Relaxed structures: Fm-3m NdSb(100) on Fm-3m CdO(100)

5 cells of NdSb(100) on 9 of CdO(100), with [031] along [011]; the film is strained by −1.1% and −1.1% in the plane and +0.4% along its normal. The learned potential PET-MAD placed the film on the substrate, for up to three pairs of terminations. DFT then relaxed up to 6 Å on each side of the interface, with the rest of the substrate held and the rest of the film rigid, and the same atoms of each slab alone.

The interface (90 Cd, 20 Nd, 90 O and 20 Sb atoms), relaxed in r2SCAN+rVV10:
220
Lattice="9.9822 0 0 0 9.9822 0 0 0 48" pbc="T T F"
Cd 1.665 1.662 6.995
Cd 4.992 1.662 6.995
Cd 8.319 1.662 6.995
O 0 3.326 6.987
O 3.327 3.326 6.987
O 6.654 3.326 6.987
Cd 1.665 4.989 6.995
Cd 4.992 4.989 6.995
Cd 8.319 4.989 6.995
O 0 6.654 6.987
O 3.327 6.654 6.987
O 6.654 6.654 6.987
Cd 1.665 8.317 6.995
Cd 4.992 8.317 6.995
Cd 8.319 8.317 6.995
O 0 9.981 6.987
O 3.327 9.981 6.987
O 6.654 9.981 6.987
O 1.66 1.662 9.331
O 4.987 1.662 9.331
O 8.315 1.662 9.331
Cd 3.325 3.325 9.318
Cd 6.652 3.325 9.318
Cd 9.98 3.325 9.318
O 1.66 4.989 9.331
O 4.987 4.989 9.331
O 8.315 4.989 9.331
Cd 3.325 6.652 9.318
Cd 6.652 6.652 9.318
Cd 9.98 6.652 9.318
O 1.66 8.317 9.331
O 4.987 8.317 9.331
O 8.315 8.317 9.331
Cd 3.325 9.98 9.318
Cd 6.652 9.98 9.318
Cd 9.98 9.98 9.318
O 0 0 11.659
O 3.327 0 11.659
O 6.655 0 11.659
Cd 1.664 1.664 11.659
Cd 4.991 1.664 11.659
Cd 8.319 1.664 11.659
O 0 3.327 11.659
O 3.327 3.327 11.659
O 6.655 3.327 11.659
Cd 1.664 4.991 11.659
Cd 4.991 4.991 11.659
Cd 8.319 4.991 11.659
O 0 6.655 11.659
O 3.327 6.655 11.659
O 6.655 6.655 11.659
Cd 1.664 8.319 11.659
Cd 4.991 8.319 11.659
Cd 8.319 8.319 11.659
Cd 0 0 14.012
Cd 3.327 0 14.012
Cd 6.655 0 14.012
O 1.664 1.664 14.012
O 4.991 1.664 14.012
O 8.319 1.664 14.012
Cd 0 3.327 14.012
Cd 3.327 3.327 14.012
Cd 6.655 3.327 14.012
O 1.664 4.991 14.012
O 4.991 4.991 14.012
O 8.319 4.991 14.012
Cd 0 6.655 14.012
Cd 3.327 6.655 14.012
Cd 6.655 6.655 14.012
O 1.664 8.319 14.012
O 4.991 8.319 14.012
O 8.319 8.319 14.012
O 0 0 16.364
O 3.327 0 16.364
O 6.655 0 16.364
Cd 1.664 1.664 16.364
Cd 4.991 1.664 16.364
Cd 8.319 1.664 16.364
O 0 3.327 16.364
O 3.327 3.327 16.364
O 6.655 3.327 16.364
Cd 1.664 4.991 16.364
Cd 4.991 4.991 16.364
Cd 8.319 4.991 16.364
O 0 6.655 16.364
O 3.327 6.655 16.364
O 6.655 6.655 16.364
Cd 1.664 8.319 16.364
Cd 4.991 8.319 16.364
Cd 8.319 8.319 16.364
Cd 0 0 18.717
Cd 3.327 0 18.717
Cd 6.655 0 18.717
O 1.664 1.664 18.717
O 4.991 1.664 18.717
O 8.319 1.664 18.717
Cd 0 3.327 18.717
Cd 3.327 3.327 18.717
Cd 6.655 3.327 18.717
O 1.664 4.991 18.717
O 4.991 4.991 18.717
O 8.319 4.991 18.717
Cd 0 6.655 18.717
Cd 3.327 6.655 18.717
Cd 6.655 6.655 18.717
O 1.664 8.319 18.717
O 4.991 8.319 18.717
O 8.319 8.319 18.717
O 0 0 21.07
O 3.327 0 21.07
O 6.655 0 21.07
Cd 1.664 1.664 21.07
Cd 4.991 1.664 21.07
Cd 8.319 1.664 21.07
O 0 3.327 21.07
O 3.327 3.327 21.07
O 6.655 3.327 21.07
Cd 1.664 4.991 21.07
Cd 4.991 4.991 21.07
Cd 8.319 4.991 21.07
O 0 6.655 21.07
O 3.327 6.655 21.07
O 6.655 6.655 21.07
Cd 1.664 8.319 21.07
Cd 4.991 8.319 21.07
Cd 8.319 8.319 21.07
Cd 0 0 23.423
Cd 3.327 0 23.423
Cd 6.655 0 23.423
O 1.664 1.664 23.423
O 4.991 1.664 23.423
O 8.319 1.664 23.423
Cd 0 3.327 23.423
Cd 3.327 3.327 23.423
Cd 6.655 3.327 23.423
O 1.664 4.991 23.423
O 4.991 4.991 23.423
O 8.319 4.991 23.423
Cd 0 6.655 23.423
Cd 3.327 6.655 23.423
Cd 6.655 6.655 23.423
O 1.664 8.319 23.423
O 4.991 8.319 23.423
O 8.319 8.319 23.423
Cd 4.956 1.671 25.68
Cd 8.356 1.655 25.68
Cd 1.656 4.955 25.681
Cd 1.672 8.354 25.679
O 9.976 0.001 25.811
Cd 1.665 1.664 25.819
O 0.001 3.334 25.812
O 3.337 3.327 25.812
O 6.697 3.437 25.767
Cd 5.028 4.977 25.784
Cd 8.333 5.026 25.784
O 3.438 6.613 25.769
O 9.873 6.696 25.769
Cd 4.979 8.282 25.785
Cd 8.283 8.332 25.785
O 6.614 9.872 25.77
O 3.329 9.975 25.811
O 6.656 6.653 26.178
O 4.935 1.635 27.878
O 8.379 1.69 27.878
O 1.692 4.932 27.88
O 1.637 8.377 27.878
Cd 6.501 0.151 28.04
Cd 6.814 3.171 28.035
Cd 3.172 6.5 28.038
Cd 0.151 6.814 28.038
Cd 9.944 0.001 28.218
Cd 3.373 3.329 28.221
Cd 0.002 3.368 28.22
Cd 3.331 9.938 28.219
O 1.669 1.661 28.517
Cd 6.657 6.651 28.5
O 5.343 4.56 28.696
O 8.751 5.333 28.696
O 4.566 7.971 28.693
O 7.981 8.745 28.692
Nd 1.674 1.66 30.887
Nd 5.564 3.798 30.929
Nd 9.518 5.548 30.928
Nd 3.814 7.753 30.929
Nd 7.769 9.502 30.929
Sb 4.742 0.731 31.025
Sb 8.591 2.587 31.026
Sb 2.603 4.726 31.027
Sb 0.747 8.574 31.025
Sb 6.666 6.651 31.372
Sb 1.678 1.658 34.248
Nd 4.676 0.665 34.252
Nd 8.662 2.65 34.253
Sb 5.662 3.654 34.28
Nd 2.671 4.655 34.253
Sb 9.664 5.642 34.279
Sb 3.674 7.655 34.28
Nd 0.686 8.642 34.252
Sb 7.676 9.644 34.279
Nd 6.669 6.649 34.381
Sb 4.673 0.66 37.46
Nd 1.678 1.656 37.478
Sb 8.666 2.657 37.46
Nd 5.671 3.653 37.478
Sb 2.676 4.653 37.46
Nd 9.664 5.649 37.478
Sb 6.669 6.649 37.46
Nd 3.675 7.646 37.478
Sb 0.68 8.646 37.46
Nd 7.667 9.642 37.478
Nd 4.673 0.664 40.647
Nd 8.666 2.661 40.647
Nd 2.677 4.657 40.647
Nd 6.67 6.654 40.647
Nd 0.68 8.65 40.647
Sb 1.679 1.662 40.818
Sb 5.672 3.659 40.818
Sb 9.665 5.655 40.818
Sb 3.675 7.652 40.818
Sb 7.668 9.648 40.818

The strained slab of Fm-3m NdSb(100) alone (20 Nd and 20 Sb atoms), relaxed in r2SCAN+rVV10:
40
Lattice="9.9822 0 0 0 9.9822 0 0 0 23.04" pbc="T T F"
Sb 4.677 0.661 6.684
Sb 8.67 2.657 6.684
Sb 2.681 4.654 6.684
Sb 6.674 6.65 6.684
Sb 0.684 8.646 6.684
Nd 1.683 1.659 6.872
Nd 5.676 3.655 6.872
Nd 9.668 5.652 6.872
Nd 3.679 7.648 6.872
Nd 7.672 9.645 6.872
Nd 4.677 0.656 9.936
Nd 8.669 2.652 9.936
Nd 2.68 4.649 9.936
Nd 6.673 6.645 9.936
Nd 0.684 8.642 9.936
Sb 1.682 1.654 9.984
Sb 5.675 3.651 9.984
Sb 9.668 5.647 9.984
Sb 3.678 7.644 9.984
Sb 7.671 9.64 9.984
Sb 4.676 0.652 13.144
Sb 8.669 2.648 13.144
Sb 2.68 4.645 13.144
Sb 6.673 6.641 13.144
Sb 0.683 8.638 13.144
Nd 1.681 1.648 13.162
Nd 5.674 3.644 13.162
Nd 9.667 5.641 13.162
Nd 3.678 7.637 13.162
Nd 7.671 9.634 13.162
Nd 4.676 0.656 16.331
Nd 8.669 2.652 16.331
Nd 2.68 4.649 16.331
Nd 6.673 6.645 16.331
Nd 0.684 8.642 16.331
Sb 1.682 1.654 16.502
Sb 5.675 3.65 16.502
Sb 9.668 5.647 16.502
Sb 3.679 7.643 16.502
Sb 7.671 9.64 16.502
